Relaxed point defects in Rb2US4 (I4/mmm)

Each is one defect in a periodic cell, named by the atoms that it adds and removes. Nearby atoms may have rearranged, and its site needn't be the most stable one. Unless it was free, the lattice is the bulk crystal's, which may come from another functional.

One interstitial Na atom (NaRb32S64U16, charge +1), relaxed in r2SCAN+rVV10:
113
Lattice="-10.3103 -10.3103 0 10.3103 -10.3103 0 0 0 16.3407" pbc="T T T"
S 0.015 -18.04 0.011
U 0.009 -15.465 0.036
S -5.17 -12.89 0.023
S 0.016 -12.89 0.022
S 5.165 -12.894 0.021
S -7.732 -10.31 0.002
U -5.159 -10.318 0.001
U 0.004 -10.318 0.002
S 2.578 -10.31 0.004
S -5.146 -7.727 0.028
S -0.008 -7.727 0.032
S 5.141 -7.73 0.011
U -5.134 -5.155 0.049
U -0.019 -5.155 0.049
U 5.148 -5.155 0.036
S -0.009 -2.583 0.017
S 2.61 -15.465 0.133
S 2.547 -5.155 0.134
Rb 7.734 -12.635 2.301
Rb -2.578 -7.986 2.315
S -0.001 -20.605 2.437
Rb -7.742 -12.858 2.418
Rb -2.577 -12.894 2.401
Rb 2.588 -12.858 2.418
S -5.16 -10.325 2.448
S 5.158 -10.293 2.438
Rb -7.727 -7.763 2.417
Rb 2.575 -7.763 2.418
Rb 7.734 -7.733 2.386
S -5.118 -15.47 2.474
S -0.037 -15.47 2.473
S 0.005 -10.325 2.45
S -4.933 -5.154 2.54
S -0.218 -5.15 2.54
Na -2.575 -5.158 4.111
S -2.576 -2.777 5.637
S -2.578 -17.989 5.723
S -2.576 -12.896 5.743
S -2.576 -7.543 5.655
S 2.56 -18.04 5.753
Rb -5.143 -15.452 5.812
Rb -0.012 -15.451 5.811
S -7.699 -12.884 5.754
S 2.546 -12.882 5.754
Rb -10.276 -10.31 5.773
Rb -5.17 -10.298 5.787
Rb 0.018 -10.297 5.788
Rb 5.122 -10.308 5.773
S 2.596 -7.73 5.754
Rb 4.889 -15.461 5.876
Rb 0.269 -5.151 5.878
S -2.577 -10.271 8.1
S 7.733 -10.334 8.055
U -2.577 -7.706 8.149
U -2.577 -2.587 8.13
S -0.003 -18.053 8.179
U 2.569 -18.042 8.201
S -2.577 -15.457 8.208
S 2.53 -15.46 8.236
U -7.723 -12.878 8.203
S -5.151 -12.864 8.199
U -2.577 -12.872 8.182
S -0.003 -12.865 8.199
U 2.569 -12.878 8.203
S 5.16 -12.893 8.156
S -7.732 -10.305 8.191
S 2.577 -10.305 8.193
S -5.151 -7.714 8.171
S -0.004 -7.714 8.172
U 2.587 -7.731 8.202
S 5.159 -7.743 8.18
U 7.733 -7.733 8.161
S -2.577 -5.146 8.212
S 2.625 -5.15 8.237
S -0.004 -2.582 8.157
Rb -5.136 -15.467 10.588
Rb -0.018 -15.467 10.588
Rb 5.151 -15.453 10.587
S 2.597 -12.87 10.64
S -2.576 -12.831 10.624
S 7.734 -12.838 10.575
Rb -5.145 -10.291 10.565
Rb -0.011 -10.291 10.566
Rb 5.174 -10.317 10.552
Rb 10.293 -10.317 10.551
S 7.734 -7.8 10.602
S -7.731 -7.741 10.639
S -2.578 -7.734 10.595
S 2.576 -7.741 10.64
Rb 0.005 -5.143 10.588
S 2.56 -2.559 10.64
S 0.066 -15.461 13.936
S 5.106 -15.467 13.945
Rb 7.732 -12.882 13.935
S -10.296 -10.311 13.892
S -5.162 -10.309 13.903
S 0.009 -10.307 13.905
S 5.139 -10.313 13.893
Rb -2.577 -7.742 13.949
S 0.053 -5.16 13.945
S 5.092 -5.151 13.936
Rb -2.577 -18.017 13.952
Rb 2.586 -18.025 13.978
Rb -2.576 -12.909 13.966
Rb 2.583 -12.904 13.979
Rb 2.571 -7.716 13.979
Rb 2.574 -2.594 13.978
U 0.004 -20.612 16.33
S -2.577 -15.465 16.339
S -2.577 -10.356 16.311
U 5.152 -10.302 16.331
S 7.733 -10.266 16.291
S -2.576 -5.154 16.287

One interstitial Li atom (LiRb16S32U8, charge +1), relaxed in r2SCAN+rVV10:
57
Lattice="-10.3103 0 0 0 -10.3103 0 -5.1552 -5.1552 16.3407" pbc="T T T"
S -10.289 -7.705 0.043
S -5.172 -7.705 0.045
U -10.335 -5.132 0.1
U -5.13 -5.133 0.101
S -10.304 -2.56 0.056
S -5.157 -2.561 0.054
S -7.732 -5.127 0.386
Rb -2.575 -7.936 2.339
Rb -2.577 -2.325 2.345
S -10.29 -10.281 2.447
S -5.175 -10.281 2.447
Rb -7.732 -7.816 2.441
Rb -7.732 -2.445 2.443
S -10.782 -5.134 2.562
S -4.682 -5.134 2.563
Li -2.58 -5.132 4.085
S -2.579 -7.252 5.633
S -2.577 -3.046 5.632
S -7.735 -7.743 5.748
S -7.735 -2.557 5.748
Rb -10.2 -10.303 5.754
Rb -5.269 -10.302 5.754
Rb -10.087 -5.151 5.855
Rb -5.382 -5.148 5.854
S -2.579 -10.304 7.802
S -10.316 -12.87 8.145
S -5.151 -12.871 8.147
S -10.317 -7.74 8.146
S -5.151 -7.74 8.143
U -2.579 -7.702 8.092
U -2.578 -2.595 8.093
U -7.734 -12.875 8.2
S -7.734 -10.305 8.203
U -7.734 -7.734 8.2
S -7.733 -5.149 8.246
S -12.89 -5.148 8.352
S -12.889 -12.713 10.53
S -12.89 -7.893 10.529
S -7.734 -12.867 10.636
Rb -10.343 -10.305 10.565
Rb -5.125 -10.303 10.564
S -7.734 -7.74 10.636
Rb -10.305 -5.15 10.578
Rb -5.162 -5.15 10.579
S -10.323 -5.138 13.9
S -5.142 -5.138 13.9
Rb -7.733 -12.878 13.955
Rb -12.887 -12.832 13.967
S -10.472 -10.282 14.006
S -4.992 -10.281 14.005
Rb -12.887 -7.745 13.971
Rb -7.733 -7.708 13.958
S -7.732 -10.299 16.186
S -12.887 -15.45 16.329
U -15.457 -15.443 16.336
U -10.318 -15.443 16.336
S -7.732 -15.441 16.293

One interstitial Li atom (LiRb16S32U8, charge -1), relaxed in r2SCAN+rVV10:
57
Lattice="-10.3103 0 0 0 -10.3103 0 -5.1552 -5.1552 16.3407" pbc="T T T"
U -10.306 -10.309 -0.001
S -0.051 -7.74 -0.001
U -5.173 -5.175 -0.001
U -0.004 -5.167 -0.001
S -7.745 -5.13 0.001
S -2.591 -5.073 0
S -5.069 -2.593 0.001
Li -2.616 -2.615 -0.001
S -2.579 -0.116 0
U -5.164 -0.006 0
Rb -7.74 -7.743 2.342
Rb -2.587 -7.736 2.378
Rb -7.732 -2.588 2.378
S -10.316 -10.321 2.47
S -5.148 -10.326 2.469
S -10.327 -5.15 2.469
S -5.155 -5.158 2.468
Rb -2.525 -2.54 2.733
S -7.736 -7.737 5.637
S -2.575 -7.737 5.706
S -7.735 -2.578 5.706
Rb -10.31 -10.311 5.808
Rb -5.156 -10.315 5.804
Rb -10.313 -5.158 5.805
Rb -5.152 -5.152 5.801
S -2.58 -2.578 5.793
S -7.731 -10.31 8.143
S -10.309 -7.733 8.144
U -7.732 -7.734 8.09
S -5.156 -7.732 8.136
S -7.731 -5.157 8.138
U -12.888 -12.888 8.248
S -10.311 -12.888 8.199
S -5.154 -12.888 8.198
S -12.887 -10.312 8.2
U -2.578 -7.734 8.17
S -12.887 -5.155 8.197
U -7.733 -2.579 8.17
Rb -10.305 -10.306 10.537
Rb -5.156 -10.31 10.535
S -7.731 -7.734 10.545
Rb -10.309 -5.157 10.534
Rb -5.153 -5.155 10.53
S -7.732 -12.893 10.633
S -12.894 -7.731 10.633
S -12.888 -12.888 10.701
Rb -7.683 -7.689 13.604
S -10.312 -10.312 13.872
S -5.171 -10.308 13.87
S -10.303 -5.175 13.87
S -5.164 -5.167 13.869
Rb -12.897 -12.897 13.996
Rb -7.744 -12.891 13.961
Rb -12.889 -7.747 13.96
S -10.285 -12.902 16.339
S -5.272 -7.737 16.339
S -12.893 -5.21 16.338

One interstitial Li atom (LiRb16S32U8, atomic moments summing to 1.1 μB), relaxed in r2SCAN+rVV10:
57
Lattice="-10.3103 0 0 0 -10.3103 0 -5.1552 -5.1552 16.3407" pbc="T T T"
S -10.308 -7.737 0.013
S -5.147 -7.735 0.012
S -5.155 -2.576 0.012
S -0.009 -2.577 0.01
S -7.731 -5.157 0.237
Li -2.576 -5.157 2.108
Rb -2.572 -8.141 2.449
Rb -7.732 -7.808 2.399
Rb -7.733 -2.504 2.398
Rb -2.583 -2.171 2.449
S -10.271 -10.315 2.46
S -5.195 -10.308 2.46
S -10.605 -5.153 2.508
S -4.858 -5.156 2.508
S -7.736 -7.726 5.732
S -2.58 -7.73 5.727
S -7.734 -2.581 5.732
S -2.582 -2.578 5.727
Rb -10.287 -10.309 5.802
Rb -5.183 -10.309 5.802
Rb -10.312 -5.154 5.802
Rb -5.159 -5.154 5.802
S -10.313 -12.884 8.174
U -7.735 -12.886 8.178
S -5.158 -12.884 8.177
U -2.58 -12.885 8.175
S -7.735 -10.308 8.181
S -2.58 -10.308 8.165
S -10.313 -7.733 8.176
U -7.735 -7.73 8.178
S -5.158 -7.732 8.175
U -2.58 -7.732 8.175
S -7.735 -5.153 8.18
S -2.58 -5.153 8.175
S -12.889 -12.882 10.615
S -7.736 -12.883 10.619
Rb -10.32 -10.308 10.568
Rb -5.148 -10.309 10.568
S -12.89 -7.732 10.615
S -7.734 -7.731 10.619
Rb -10.319 -5.152 10.557
Rb -5.15 -5.153 10.557
Rb -7.732 -12.926 13.944
S -10.449 -10.312 13.885
S -5.014 -10.314 13.884
Rb -7.734 -7.697 13.944
S -10.32 -5.156 13.863
S -5.146 -5.157 13.863
Rb -12.887 -12.881 13.978
Rb -12.889 -7.742 13.977
S -7.732 -10.312 16.134
U -15.455 -10.312 16.333
U -10.319 -10.311 16.333
U -15.455 -5.157 16.317
S -12.887 -5.157 16.318
U -10.32 -5.155 16.318
S -7.733 -5.156 16.282

One interstitial F atom (FRb16S32U8, charge -1), relaxed in r2SCAN+rVV10:
57
Lattice="-10.3103 0 0 0 -10.3103 0 -5.1552 -5.1552 16.3407" pbc="T T T"
U -5.146 -10.312 0.018
U -0.01 -10.312 0.018
S -2.579 -10.314 0.096
S -2.579 -5.156 0.052
S -10.047 -5.157 2.334
S -5.421 -5.155 2.334
Rb -7.733 -7.746 2.35
Rb -7.734 -2.567 2.35
S -10.244 -10.312 2.455
S -5.224 -10.312 2.454
Rb -2.58 -7.411 2.571
Rb -2.576 -2.901 2.571
F -2.578 -5.155 4.081
Rb -10.638 -5.153 5.595
Rb -4.832 -5.156 5.596
S -7.731 -7.797 5.71
S -7.729 -2.507 5.71
Rb -10.298 -10.309 5.816
Rb -5.168 -10.308 5.816
S -2.576 -7.996 5.831
S -2.578 -2.311 5.831
U -7.732 -7.72 8.148
S -7.731 -5.153 8.07
S -2.579 -5.152 8.117
U -7.732 -2.584 8.149
U -12.888 -12.872 8.237
S -7.734 -10.307 8.21
U -12.888 -7.743 8.238
S -10.309 -7.714 8.185
S -5.155 -7.718 8.186
S -10.309 -2.591 8.183
S -5.155 -2.588 8.187
S -12.886 -10.308 8.411
Rb -10.287 -5.153 10.541
Rb -5.178 -5.153 10.54
S -7.736 -12.933 10.608
Rb -10.251 -10.309 10.559
Rb -5.211 -10.309 10.558
S -7.731 -7.68 10.607
S -12.886 -12.996 10.683
S -12.888 -7.62 10.684
S -10.199 -10.312 13.826
S -5.269 -10.312 13.825
Rb -12.889 -12.947 13.948
Rb -12.888 -7.678 13.948
S -10.261 -5.154 13.901
S -5.204 -5.159 13.901
Rb -7.733 -12.913 13.967
Rb -7.733 -7.712 13.966
S -12.889 -10.314 16.094
S -10.296 -12.89 16.322
S -5.171 -12.89 16.322
U -10.325 -10.312 16.27
U -5.144 -10.312 16.268
S -10.298 -7.733 16.32
S -5.168 -7.734 16.321
S -12.888 -5.156 16.296

One interstitial F atom (FRb16S32U8, charge +1), loosely relaxed in r2SCAN+rVV10:
57
Lattice="-10.3103 0 0 0 -10.3103 0 -5.1552 -5.1552 16.3407" pbc="T T T"
S -2.578 -10.31 0.029
S -7.715 -0.003 0.001
U -5.132 -10.312 0.065
S -5.062 -7.707 0.116
U -4.944 -5.156 0.115
S -5.062 -2.605 0.113
S -7.631 -5.159 0.235
F -3.921 -5.151 1.968
S -6.759 -5.148 2.094
S -10.397 -10.308 2.436
Rb -2.503 -7.759 2.427
S -10.516 -5.16 2.376
Rb -2.504 -2.556 2.426
S -5.153 -10.312 2.494
Rb -7.9 -8.09 2.505
Rb -7.899 -2.209 2.511
S -7.641 -7.737 5.737
S -2.521 -7.734 5.734
S -7.644 -2.572 5.737
S -2.518 -2.572 5.733
Rb -10.271 -10.309 5.838
Rb -5.071 -10.308 5.85
Rb -10.223 -5.153 5.78
Rb -5.088 -5.153 5.761
U -12.814 -12.889 8.185
S -10.237 -12.884 8.178
U -7.66 -12.885 8.188
S -5.083 -12.892 8.195
S -12.818 -10.308 8.208
S -7.664 -10.309 8.2
U -12.815 -7.729 8.186
S -10.236 -7.73 8.175
U -7.66 -7.734 8.188
S -5.083 -7.725 8.197
S -12.816 -5.153 8.159
S -7.659 -5.154 8.177
Rb -10.245 -5.154 10.545
Rb -5.075 -5.155 10.54
S -12.803 -12.91 10.633
S -7.669 -12.883 10.637
Rb -10.262 -10.308 10.604
Rb -5.063 -10.311 10.606
S -12.801 -7.706 10.634
S -7.672 -7.735 10.636
Rb -7.74 -13.08 13.885
Rb -7.738 -7.544 13.885
S -5.151 -5.157 13.888
Rb -12.777 -13.019 13.951
S -4.438 -10.313 14.007
Rb -12.781 -7.606 13.953
S -10.278 -5.157 13.963
S -10.582 -10.31 14.062
S -7.604 -10.311 15.683
S -5.163 -12.893 16.306
U -5.148 -10.311 16.313
S -5.167 -7.729 16.314
U -5.158 -5.155 16.323

One interstitial F atom (FRb16S32U8, atomic moments summing to 1 μB), loosely relaxed in r2SCAN+rVV10:
57
Lattice="-10.3103 0 0 0 -10.3103 0 -5.1552 -5.1552 16.3407" pbc="T T T"
S -2.565 -10.312 0.026
U -5.136 -10.315 0.069
S -5.049 -7.767 0.115
U -4.921 -5.157 0.128
S -5.104 -2.55 0.12
S -7.663 -5.162 0.321
F -3.86 -5.155 1.985
S -6.748 -5.145 2.162
Rb -2.507 -7.753 2.379
S -10.531 -5.159 2.391
Rb -2.515 -2.561 2.375
S -10.399 -10.306 2.456
S -5.153 -10.31 2.526
Rb -7.894 -8.078 2.455
Rb -7.898 -2.221 2.463
S -7.648 -7.741 5.738
S -2.526 -7.737 5.734
Rb -10.22 -5.152 5.741
Rb -5.102 -5.151 5.679
S -7.649 -2.567 5.737
S -2.525 -2.568 5.733
Rb -10.274 -10.309 5.811
Rb -5.073 -10.31 5.828
S -12.822 -5.154 8.149
U -12.82 -12.89 8.183
S -10.241 -12.889 8.177
U -7.663 -12.885 8.187
S -12.82 -10.308 8.212
S -7.667 -10.307 8.202
U -12.82 -7.728 8.182
S -10.24 -7.727 8.174
U -7.663 -7.733 8.185
S -5.088 -7.724 8.193
S -7.656 -5.156 8.172
S -5.086 -2.585 8.192
S -12.811 -12.917 10.625
S -7.668 -12.884 10.634
Rb -5.068 -10.312 10.645
S -12.81 -7.699 10.625
S -7.67 -7.732 10.63
Rb -10.249 -5.155 10.578
Rb -5.074 -5.156 10.562
Rb -10.266 -10.309 10.655
Rb -7.758 -13.069 13.92
Rb -7.763 -7.55 13.921
S -10.285 -5.157 13.942
S -5.152 -5.158 13.87
Rb -12.749 -12.978 14.004
S -10.564 -10.31 14.012
S -4.453 -10.311 13.978
Rb -12.757 -7.644 14.001
S -7.54 -10.309 15.658
S -5.147 -12.908 16.305
U -15.447 -10.311 16.309
S -5.154 -7.712 16.315
S -12.884 -5.159 16.336
U -5.162 -5.154 16.322

One interstitial Zn atom (Rb16S32U8Zn, charge +2), relaxed in r2SCAN+rVV10:
57
Lattice="-10.3103 0 0 0 -10.3103 0 -5.1552 -5.1552 16.3407" pbc="T T T"
S -10.3 -7.714 0.074
S -5.174 -7.714 0.079
U -10.345 -5.155 0.146
U -5.12 -5.156 0.147
S -10.295 -2.597 0.071
S -5.168 -2.598 0.073
S -7.732 -5.155 0.516
Rb -2.578 -8.043 2.337
Rb -2.579 -2.266 2.336
S -10.291 -10.312 2.427
S -5.18 -10.312 2.428
Rb -7.737 -7.907 2.448
Rb -7.737 -2.405 2.449
S -10.956 -5.152 2.65
S -4.503 -5.153 2.65
Zn -2.575 -5.155 4.083
S -2.574 -7.086 5.515
S -2.574 -3.224 5.513
Rb -10.139 -10.312 5.718
Rb -5.329 -10.311 5.718
S -7.734 -7.755 5.737
S -7.734 -2.555 5.737
Rb -10 -5.155 5.832
Rb -5.465 -5.153 5.829
S -2.578 -10.309 7.652
U -2.578 -7.696 8.02
U -2.576 -2.612 8.018
S -10.329 -7.745 8.094
S -5.135 -7.748 8.088
S -10.329 -2.559 8.093
S -5.134 -2.565 8.091
U -7.732 -12.878 8.186
S -7.733 -10.31 8.193
U -7.732 -7.741 8.184
S -12.887 -5.153 8.268
S -7.732 -5.155 8.256
S -12.889 -12.719 10.447
S -12.889 -7.894 10.449
Rb -10.35 -10.309 10.545
Rb -5.117 -10.308 10.544
S -7.732 -12.863 10.615
S -7.732 -7.756 10.613
Rb -10.317 -5.154 10.558
Rb -5.146 -5.154 10.557
Rb -7.736 -12.88 13.949
Rb -7.736 -7.74 13.949
S -10.337 -5.155 13.896
S -5.135 -5.155 13.895
Rb -12.887 -12.851 13.962
Rb -12.888 -7.772 13.962
S -10.476 -10.312 14.061
S -4.983 -10.313 14.06
S -7.732 -10.31 16.235
U -15.458 -5.155 16.322
S -12.89 -5.156 16.314
U -10.321 -5.155 16.323
S -7.735 -5.154 16.251

One interstitial Zn atom (Rb16S32U8Zn), loosely relaxed in r2SCAN+rVV10:
57
Lattice="-10.3103 0 0 0 -10.3103 0 -5.1552 -5.1552 16.3407" pbc="T T T"
S -5.146 -7.711 0.024
S -0.012 -7.713 0.022
S -5.147 -2.6 0.023
S -0.025 -2.602 0.015
S -7.728 -5.148 0.449
Zn -2.566 -5.157 1.773
Rb -7.739 -7.902 2.415
Rb -7.739 -2.405 2.416
S -10.241 -10.316 2.466
S -5.232 -10.306 2.469
Rb -2.573 -8.24 2.549
S -10.811 -5.152 2.51
S -4.628 -5.153 2.517
Rb -2.586 -2.071 2.552
S -2.578 -7.761 5.746
S -7.736 -7.707 5.721
S -7.733 -2.599 5.721
S -2.582 -2.548 5.747
Rb -10.288 -10.31 5.84
Rb -5.184 -10.308 5.842
Rb -10.336 -5.153 5.828
Rb -5.137 -5.154 5.831
U -12.89 -12.885 8.203
S -10.312 -12.887 8.186
U -7.735 -12.888 8.181
S -5.159 -12.886 8.191
S -12.89 -10.309 8.216
S -7.735 -10.308 8.174
U -12.89 -7.734 8.201
S -10.311 -7.73 8.187
U -7.735 -7.728 8.181
S -5.159 -7.729 8.188
S -7.735 -5.153 8.188
S -2.579 -5.154 8.173
Rb -10.32 -5.153 10.547
Rb -5.149 -5.154 10.547
S -12.888 -12.91 10.649
S -7.737 -12.876 10.632
Rb -10.312 -10.308 10.554
Rb -5.157 -10.308 10.555
S -12.889 -7.708 10.648
S -7.735 -7.738 10.632
S -4.844 -10.317 13.85
Rb -7.735 -13.044 13.907
S -10.604 -10.308 13.855
Rb -7.737 -7.584 13.909
S -10.296 -5.155 13.872
S -5.175 -5.154 13.87
Rb -12.884 -12.935 13.969
Rb -12.89 -7.687 13.969
S -7.727 -10.32 15.85
U -15.414 -10.311 16.261
U -10.348 -10.311 16.269
S -12.892 -5.16 16.296
U -10.322 -5.154 16.325
S -7.736 -5.156 16.32
U -5.149 -5.157 16.322

One interstitial Zn atom (Rb16S32U8Zn, charge +1, atomic moments summing to 1 μB), loosely relaxed in r2SCAN+rVV10:
57
Lattice="-10.3103 0 0 0 -10.3103 0 -5.1552 -5.1552 16.3407" pbc="T T T"
S -5.135 -7.753 0.032
S -5.132 -2.554 0.026
S -0.007 -2.601 0.001
S -7.78 -5.143 0.475
Zn -2.559 -5.161 1.802
S -10.245 -10.313 2.428
S -5.246 -10.308 2.454
Rb -7.714 -7.88 2.45
S -10.785 -5.159 2.497
S -4.617 -5.155 2.542
Rb -7.711 -2.424 2.453
Rb -2.607 -8.236 2.574
Rb -2.613 -2.081 2.572
S -7.743 -7.712 5.725
S -7.742 -2.596 5.726
Rb -10.294 -10.309 5.842
Rb -5.184 -10.308 5.845
S -2.574 -7.757 5.75
Rb -10.333 -5.153 5.833
Rb -5.142 -5.155 5.836
S -2.575 -2.551 5.75
U -12.893 -12.886 8.198
S -10.314 -12.888 8.19
U -7.738 -12.889 8.178
S -5.161 -12.886 8.184
S -12.893 -10.309 8.214
S -7.739 -10.309 8.175
U -12.892 -7.733 8.198
S -10.313 -7.731 8.191
U -7.738 -7.729 8.178
S -5.162 -7.732 8.183
S -7.739 -5.154 8.186
S -2.581 -5.154 8.172
Rb -5.161 -10.309 10.544
Rb -10.322 -5.153 10.545
Rb -5.154 -5.154 10.539
S -12.9 -12.914 10.637
S -7.731 -12.882 10.623
Rb -10.316 -10.308 10.556
S -12.9 -7.703 10.637
S -7.73 -7.735 10.623
S -10.595 -10.312 13.844
Rb -7.785 -13.011 13.877
Rb -12.835 -12.927 13.931
S -4.832 -10.312 13.877
Rb -12.837 -7.693 13.931
Rb -7.787 -7.612 13.877
S -10.312 -5.154 13.897
S -5.176 -5.157 13.892
S -7.691 -10.317 15.862
S -15.46 -12.867 16.338
U -15.418 -10.311 16.27
U -10.342 -10.308 16.272
S -12.903 -5.153 16.293
U -10.324 -5.153 16.331
S -7.724 -5.156 16.32
U -5.149 -5.157 16.315

One interstitial Ag atom (AgRb16S32U8, charge +1), loosely relaxed in r2SCAN+rVV10:
57
Lattice="-10.3103 0 0 0 -10.3103 0 -5.1552 -5.1552 16.3407" pbc="T T T"
S -10.292 -7.73 0.015
S -5.165 -7.73 0.022
S -10.292 -2.583 0.015
S -5.165 -2.583 0.017
U -10.327 -5.156 0.062
U -5.123 -5.157 0.065
S -7.725 -5.157 0.387
Rb -2.571 -7.988 2.307
Rb -2.573 -2.324 2.305
S -10.289 -10.312 2.414
S -5.17 -10.312 2.416
Rb -7.728 -7.861 2.412
Rb -7.729 -2.454 2.412
S -10.786 -5.154 2.52
S -4.657 -5.155 2.522
Ag -2.563 -5.153 4.072
S -2.561 -7.247 5.613
S -2.564 -3.067 5.614
Rb -10.171 -10.318 5.725
Rb -5.263 -10.319 5.727
S -7.714 -7.76 5.722
S -7.712 -2.56 5.722
Rb -10.035 -5.165 5.825
Rb -5.391 -5.159 5.834
S -2.559 -10.316 7.756
S -5.137 -12.872 8.128
S -5.136 -7.758 8.122
S -10.3 -7.744 8.118
U -2.562 -7.714 8.073
S -10.3 -2.575 8.113
U -2.563 -2.608 8.076
U -7.719 -12.885 8.177
S -7.724 -10.316 8.185
U -7.718 -7.748 8.178
S -7.716 -5.161 8.229
S -12.884 -5.16 8.292
S -12.866 -12.734 10.512
Rb -10.332 -10.315 10.536
Rb -5.104 -10.315 10.538
S -12.868 -7.892 10.51
Rb -10.301 -5.161 10.547
Rb -5.144 -5.159 10.549
S -7.724 -12.879 10.614
S -7.72 -7.753 10.615
Rb -12.881 -12.856 13.942
Rb -7.73 -12.887 13.93
Rb -12.882 -7.769 13.942
Rb -7.731 -7.734 13.931
S -10.325 -5.156 13.868
S -5.135 -5.156 13.867
S -10.463 -10.313 13.971
S -4.985 -10.313 13.968
S -7.725 -10.311 16.183
S -7.728 -5.155 16.247
S -12.884 -5.157 16.298
U -10.314 -5.157 16.303
U -5.143 -5.156 16.301

One interstitial Ag atom (AgRb16S32U8, charge +3, atomic moments summing to 1.1 μB), relaxed in r2SCAN+rVV10:
57
Lattice="-10.3103 0 0 0 -10.3103 0 -5.1552 -5.1552 16.3407" pbc="T T T"
S -10.299 -7.726 0.026
S -5.163 -7.727 0.021
S -10.298 -2.586 0.021
S -5.164 -2.587 0.02
U -10.329 -5.155 0.1
U -5.135 -5.158 0.098
S -7.732 -5.157 0.38
Rb -2.568 -8.006 2.32
Rb -2.575 -2.312 2.323
S -10.294 -10.318 2.404
S -5.169 -10.313 2.402
Rb -7.733 -7.84 2.439
Rb -7.736 -2.473 2.438
S -10.765 -5.158 2.556
S -4.707 -5.16 2.558
Ag -2.586 -5.164 4.084
S -2.582 -7.284 5.609
S -2.579 -3.03 5.611
Rb -10.209 -10.309 5.728
Rb -5.264 -10.307 5.727
S -7.735 -7.744 5.764
Rb -10.044 -5.151 5.843
Rb -5.429 -5.145 5.846
S -7.74 -2.558 5.761
S -2.58 -10.308 7.788
S -10.318 -12.873 8.143
S -5.147 -12.874 8.139
S -10.319 -7.739 8.148
S -5.148 -7.738 8.146
U -2.579 -7.711 8.069
U -2.576 -2.595 8.066
U -7.732 -12.876 8.205
S -7.734 -10.306 8.197
U -7.734 -7.738 8.207
S -12.888 -5.157 8.278
S -7.735 -5.152 8.267
S -12.887 -12.731 10.497
S -12.887 -7.891 10.501
S -7.728 -12.857 10.63
Rb -10.337 -10.314 10.575
Rb -5.13 -10.315 10.576
S -7.729 -7.757 10.633
Rb -10.321 -5.147 10.568
Rb -5.145 -5.145 10.569
Rb -12.892 -12.864 13.93
Rb -7.725 -12.879 13.936
Rb -12.893 -7.761 13.934
Rb -7.727 -7.743 13.938
S -10.336 -5.155 13.874
S -5.125 -5.152 13.876
S -10.469 -10.31 14.008
S -4.998 -10.31 14.01
S -7.735 -10.312 16.228
S -7.731 -5.156 16.239
S -12.885 -5.156 16.309
U -10.317 -5.158 16.299
U -5.145 -5.155 16.301

One interstitial Ag atom (AgRb16S32U8, charge -1), relaxed in r2SCAN+rVV10:
57
Lattice="-10.3103 0 0 0 -10.3103 0 -5.1552 -5.1552 16.3407" pbc="T T T"
U -10.294 -10.297 -0.002
S -5.173 -7.772 0
S -0.048 -7.731 0.004
S -2.606 -5.26 0.002
S -7.769 -5.172 0
U -5.187 -5.189 0
U -0.025 -5.155 -0.001
U -5.152 -0.028 -0.001
S -2.575 -0.045 -0.001
Rb -7.741 -7.746 2.332
Rb -2.599 -7.735 2.402
Rb -7.728 -2.6 2.401
S -5.113 -10.361 2.468
S -10.283 -10.291 2.476
S -5.153 -5.154 2.464
S -10.356 -5.114 2.47
Rb -2.331 -2.366 2.878
S -7.737 -7.74 5.599
S -2.579 -7.747 5.706
S -7.745 -2.583 5.707
Rb -10.31 -10.31 5.827
Rb -5.152 -10.328 5.81
Rb -10.324 -5.156 5.812
Rb -5.141 -5.14 5.798
S -2.609 -2.6 5.847
U -7.737 -7.738 8.049
S -7.731 -10.316 8.118
S -10.314 -7.733 8.122
S -5.16 -7.733 8.118
S -7.731 -5.162 8.122
S -10.317 -12.888 8.218
S -5.16 -12.888 8.222
S -12.888 -10.316 8.221
U -2.582 -7.738 8.17
S -12.887 -5.16 8.217
U -7.739 -2.584 8.17
U -12.893 -12.892 8.29
Rb -10.294 -10.296 10.54
Rb -5.171 -10.308 10.53
S -7.757 -7.766 10.491
Rb -10.309 -5.17 10.528
Rb -5.151 -5.153 10.513
S -7.736 -12.903 10.633
S -12.905 -7.734 10.633
S -12.891 -12.891 10.739
Rb -7.503 -7.486 13.457
Rb -7.754 -12.884 13.937
S -10.309 -10.312 13.877
S -5.203 -10.275 13.87
Rb -12.885 -7.759 13.936
S -10.269 -5.203 13.869
S -5.129 -5.127 13.862
Rb -12.9 -12.9 14.008
Ag -7.872 -7.874 16.336
S -10.409 -7.764 16.337
S -5.204 -7.733 16.334
S -12.883 -5.21 16.338

One interstitial Ag atom (AgRb16S32U8, atomic moments summing to 1.1 μB), loosely relaxed in r2SCAN+rVV10:
57
Lattice="-10.3103 0 0 0 -10.3103 0 -5.1552 -5.1552 16.3407" pbc="T T T"
S -5.125 -7.726 0.014
S -0.026 -7.728 0.008
S -5.129 -2.585 0.009
S -0.032 -2.588 0.011
S -7.731 -5.156 0.268
Ag -2.575 -5.157 2.018
Rb -7.736 -7.815 2.392
Rb -7.734 -2.498 2.391
S -10.229 -10.316 2.464
S -5.24 -10.308 2.467
Rb -2.572 -8.245 2.525
S -10.547 -5.159 2.511
S -4.912 -5.154 2.513
Rb -2.585 -2.068 2.525
S -7.735 -7.723 5.733
S -7.734 -2.582 5.734
Rb -10.279 -10.31 5.819
Rb -5.19 -10.308 5.821
S -2.578 -7.763 5.753
Rb -10.338 -5.153 5.8
Rb -5.132 -5.154 5.8
S -2.58 -2.543 5.753
U -12.89 -12.883 8.197
S -10.313 -12.885 8.185
U -7.735 -12.887 8.178
S -5.156 -12.885 8.187
S -12.89 -10.309 8.213
S -7.735 -10.308 8.186
U -12.889 -7.733 8.196
S -10.312 -7.73 8.185
U -7.735 -7.727 8.178
S -5.157 -7.73 8.185
S -7.734 -5.152 8.175
S -2.58 -5.152 8.169
S -12.889 -12.905 10.633
S -7.736 -12.885 10.619
Rb -10.313 -10.308 10.576
Rb -5.157 -10.308 10.577
S -12.89 -7.71 10.633
S -7.734 -7.729 10.618
Rb -10.32 -5.153 10.557
Rb -5.15 -5.153 10.557
Rb -7.733 -13.005 13.919
S -10.56 -10.31 13.87
S -4.902 -10.314 13.87
Rb -7.734 -7.62 13.918
S -10.307 -5.155 13.862
S -5.161 -5.157 13.86
Rb -12.885 -12.899 13.987
Rb -12.89 -7.723 13.986
S -7.731 -10.313 15.893
U -10.315 -10.311 16.3
U -5.147 -10.313 16.299
U -15.455 -5.159 16.317
S -12.889 -5.156 16.299
U -10.322 -5.156 16.32
S -7.733 -5.157 16.3
